Relaxed structures: GaAs0.125Sb0.875/Al0.25Ga0.75As0.3125Sb0.6875 on InAs0.1875P0.8125(001)

Each layer is strained to the substrate's lattice, and an alloy is one quasirandom cell.

Bulk Al0.25Ga0.75As0.3125Sb0.6875, strained in its (001) plane (4 Al, 5 As, 12 Ga and 11 Sb atoms), relaxed in r2SCAN+rVV10:
32
Lattice="8.3764 0 0 0 8.3764 0 0 0 12.0532" pbc="T T T"
Ga 4.168 4.197 0.58
Ga 0.02 4.291 0.641
Al 8.277 8.274 0.741
Ga 4.249 8.363 0.674
Sb 2.108 4.209 2.193
Sb 6.269 4.201 2.172
Sb 2.1 8.358 2.197
As 6.257 8.359 2.157
Al 6.284 1.967 3.642
Ga 2.096 2.094 3.731
Al 6.271 6.406 3.663
Ga 2.111 6.284 3.757
Sb -0.001 2.055 5.283
Sb 4.194 2.056 5.281
Sb 0.002 6.319 5.285
Sb 4.196 6.321 5.278
Ga 4.204 4.206 6.776
Ga 8.372 4.187 6.807
Ga 0.112 8.375 6.922
Ga 4.092 8.357 6.897
Sb 2.119 4.199 8.355
Sb 6.267 4.208 8.356
As 2.119 8.359 8.381
Sb 6.273 8.364 8.358
Ga 2.188 1.993 9.815
Al 6.168 2.096 9.893
Ga 6.279 6.289 9.938
Ga 2.103 6.377 9.885
Sb 0.013 2.072 11.298
As 4.17 2.062 11.312
As 0.001 6.318 11.289
As 4.189 6.311 11.294

A superlattice of the two layers (7 Al, 10 As, 41 Ga and 38 Sb atoms), relaxed in r2SCAN:
96
Lattice="8.3764 0 0 0 8.3764 0 0 0 36.5816" pbc="T T T"
Ga 4.218 4.168 0.752
Ga 8.35 4.153 0.78
Ga 0.104 0.032 0.912
Ga 4.093 0.021 0.891
Sb 2.113 4.167 2.295
As 2.114 0.036 2.365
Sb 6.271 0.032 2.362
Sb 6.266 4.153 2.357
Ga 2.101 6.367 3.753
Ga 2.177 2.029 3.859
Ga 6.282 6.283 3.852
Ga 6.182 2.089 3.965
Sb 0.016 2.084 5.383
As 4.159 2.078 5.378
Sb 0.025 6.295 5.361
Sb 4.168 6.291 5.36
Ga 4.182 0.086 6.848
Ga 4.173 4.095 6.831
Ga 0.02 4.192 6.918
Ga 0.001 8.374 6.934
Sb 2.111 0.011 8.449
Sb 6.262 0.015 8.449
Sb 6.266 4.174 8.449
Sb 2.117 4.177 8.451
Ga 2.095 2.093 10.007
Ga 6.284 2.083 10.039
Ga 2.109 6.282 9.997
Ga 6.271 6.295 10.018
Sb 0.023 2.079 11.579
Sb 4.168 2.08 11.577
Sb 0.02 6.298 11.587
Sb 4.171 6.304 11.58
Ga 0.017 4.172 13.126
Ga 4.169 4.192 13.095
Ga 0.1 0.02 13.196
Ga 4.098 0.005 13.172
Sb 6.271 0.017 14.645
Sb 6.261 4.165 14.64
As 2.117 0.022 14.653
Sb 2.113 4.179 14.693
Ga 6.285 6.278 16.148
Ga 2.101 6.405 16.109
Ga 2.187 1.985 16.187
Ga 6.183 2.09 16.233
As 4.189 2.051 17.683
Sb 8.374 2.061 17.675
Sb 0.003 6.325 17.689
Sb 4.192 6.31 17.685
Ga 4.173 4.083 19.101
Ga 4.262 0.089 19.206
Ga 0.017 4.183 19.18
Al 8.259 0.016 19.311
Sb 2.107 0.029 20.729
As 6.244 0.031 20.719
Sb 2.114 4.16 20.718
Sb 6.265 4.169 20.707
Al 6.278 1.98 22.227
Ga 2.112 6.282 22.239
Al 6.268 6.405 22.166
Ga 2.1 2.097 22.311
Sb 8.375 2.056 23.844
Sb 0.004 6.319 23.785
Sb 4.19 6.322 23.784
Sb 4.192 2.062 23.852
Ga 4.201 4.224 25.314
Ga 8.367 4.202 25.336
Ga 4.091 8.345 25.431
Ga 0.115 8.36 25.45
Sb 2.113 4.204 26.883
Sb 6.266 4.213 26.889
As 2.118 8.349 26.913
Sb 6.276 8.354 26.887
Ga 2.187 1.993 28.34
Al 6.17 2.092 28.418
Ga 2.101 6.371 28.416
Ga 6.279 6.288 28.472
Sb 0.013 2.073 29.828
As 4.17 2.06 29.836
As 0.002 6.317 29.816
As 4.187 6.307 29.818
Ga 4.168 4.2 31.159
Ga 0.02 4.297 31.222
Ga 4.242 8.354 31.248
Al 8.28 8.268 31.316
Sb 6.268 4.206 32.748
As 6.255 8.343 32.721
Sb 2.108 4.22 32.771
Sb 2.098 8.343 32.777
Al 6.283 1.956 34.184
Al 6.269 6.407 34.247
Ga 2.094 2.093 34.282
Ga 2.114 6.283 34.364
Sb 8.368 2.048 35.816
Sb 4.199 2.05 35.812
Sb 4.207 6.326 35.884
Sb 8.367 6.321 35.884
